Relaxed surfaces of Ir3YLa5 (Cm)

Miller indices refer to the conventional cell with roughly a = 7.4 Å, b = 12.9 Å, c = 6.5 Å, beta = 112.5°. A slab's termination, or an adsorbate's site, needn't be the most stable one. Unless it was free, the lattice is the bulk crystal's, which may come from another functional.

A (001) slab (6 Ir, 10 La and 2 Y atoms), relaxed in r2SCAN with the first 9 atoms held:
18
Lattice="7.447 0 0 3.7288 6.4463 0 0 0 24.4951" pbc="T T F"
La 7.44 0.012 6.601
La 3.746 2.161 6.598
La 7.43 4.285 6.598
Ir 2.479 0 7.996
Ir 6.203 2.157 8.05
Ir 2.487 4.3 7.996
Y 4.947 4.334 9.371
La 1.274 2.149 9.466
La 8.678 6.42 9.466
La 6.188 2.183 12.572
La 2.514 4.304 12.588
La 6.191 6.425 12.588
Ir 4.964 0.008 14.03
Ir 8.684 2.153 14.03
Ir 4.964 4.305 14.085
Y 7.434 0.023 15.322
La 3.714 2.138 15.473
La 7.465 4.302 15.473

A (001) slab with CO added as an adsorbate (1 C, 6 Ir, 10 La, 1 O and 2 Y atoms), relaxed in r2SCAN with the first 9 atoms held:
20
Lattice="-3.7183 6.4463 0 -7.447 0 0 0 0 24.4951" pbc="T T F"
La -0.007 0.012 6.601
La -3.701 2.161 6.598
La -7.464 4.285 6.598
Ir -4.968 0 7.996
Ir -1.244 2.157 8.05
Ir -4.96 4.3 7.996
Y -2.5 4.334 9.371
La -6.173 2.149 9.466
La -6.216 6.42 9.466
La -8.691 2.205 12.471
La -4.937 4.286 12.497
La -8.706 6.432 12.499
Ir -2.499 0.018 13.859
Ir -6.233 2.15 13.923
Ir -2.502 4.317 13.973
Y -0.062 0.025 15.306
La -3.837 2.15 15.459
La -7.542 4.31 15.472
C -2.264 0.017 15.993
O -3.396 0.008 16.674

A (001) slab with CO added as an adsorbate (1 C, 6 Ir, 10 La, 1 O and 2 Y atoms), relaxed in r2SCAN with the first 9 atoms held:
20
Lattice="-3.7183 6.4463 0 -7.447 0 0 0 0 24.4951" pbc="T T F"
La -0.007 0.012 6.601
La -3.701 2.161 6.598
La -7.464 4.285 6.598
Ir -4.968 0 7.996
Ir -1.244 2.157 8.05
Ir -4.96 4.3 7.996
Y -2.5 4.334 9.371
La -6.173 2.149 9.466
La -6.216 6.42 9.466
La -4.971 0.032 12.483
La -8.679 2.14 12.463
La -4.978 4.34 12.489
Ir -2.483 4.301 13.807
Ir -6.217 2.157 13.907
Ir -2.46 0 13.955
Y -7.393 0.041 15.339
La -7.429 4.346 15.447
La -3.716 2.16 15.466
C -2.61 4.286 15.941
O -9.488 5.362 16.514

A (001) slab with CO added as an adsorbate (1 C, 6 Ir, 10 La, 1 O and 2 Y atoms), relaxed in r2SCAN with the first 9 atoms held:
20
Lattice="-3.7183 6.4463 0 -7.447 0 0 0 0 24.4951" pbc="T T F"
La -3.739 2.134 6.571
La -7.423 4.305 6.571
Y -0.02 0.034 6.712
Ir -2.484 4.307 7.94
Ir -2.486 0.011 8.018
Ir -6.212 2.157 8.018
La -4.913 4.324 9.448
La -8.73 6.418 9.448
La -1.259 2.182 9.466
La -2.504 0.025 12.514
La -6.202 2.159 12.506
Y -9.934 4.318 12.605
Ir -1.248 2.164 13.929
Ir -4.958 4.307 13.901
Ir -4.984 0.007 13.953
La -7.482 0.066 15.458
La -3.721 2.162 15.498
La -7.513 4.357 15.462
C -4.925 4.192 16.067
O -5.516 5.221 16.669
